Relaxed structures from a DFT study of gaseous Pd(PF3); name: (trifluorophosphine)palladium

They can include metastable forms and fragments. An ion may have rearranged or come apart. Learned potentials proposed many of the starting structures.

The neutral form of Pd(PF3) (3 F, 1 P and 1 Pd atoms, singlet), relaxed in ωB97X-D3(BJ):
5
pbc="F F F"
Pd 2.139 -0.28 0.159
F -0.645 1.2 0.735
P 0.049 -0.006 0.004
F -0.93 -1.128 0.508
F -0.614 0.213 -1.405

The cation of Pd(PF3) (3 F, 1 P and 1 Pd atoms, charge +1, doublet), relaxed in ωB97X-D3(BJ):
5
pbc="F F F"
Pd 2.164 -0.284 0.144
F -0.609 1.207 0.765
P -0.057 0.008 -0.004
F -0.904 -1.155 0.512
F -0.594 0.224 -1.418

The anion of Pd(PF3) (3 F, 1 P and 1 Pd atoms, charge -1, doublet), relaxed in ωB97X-D3(BJ):
5
pbc="F F F"
Pd 0.458 1.447 1.564
F -1.286 -0.866 0.119
P 0.021 0.066 0.072
F -0.202 0.498 -1.458
F 1.01 -1.145 -0.297
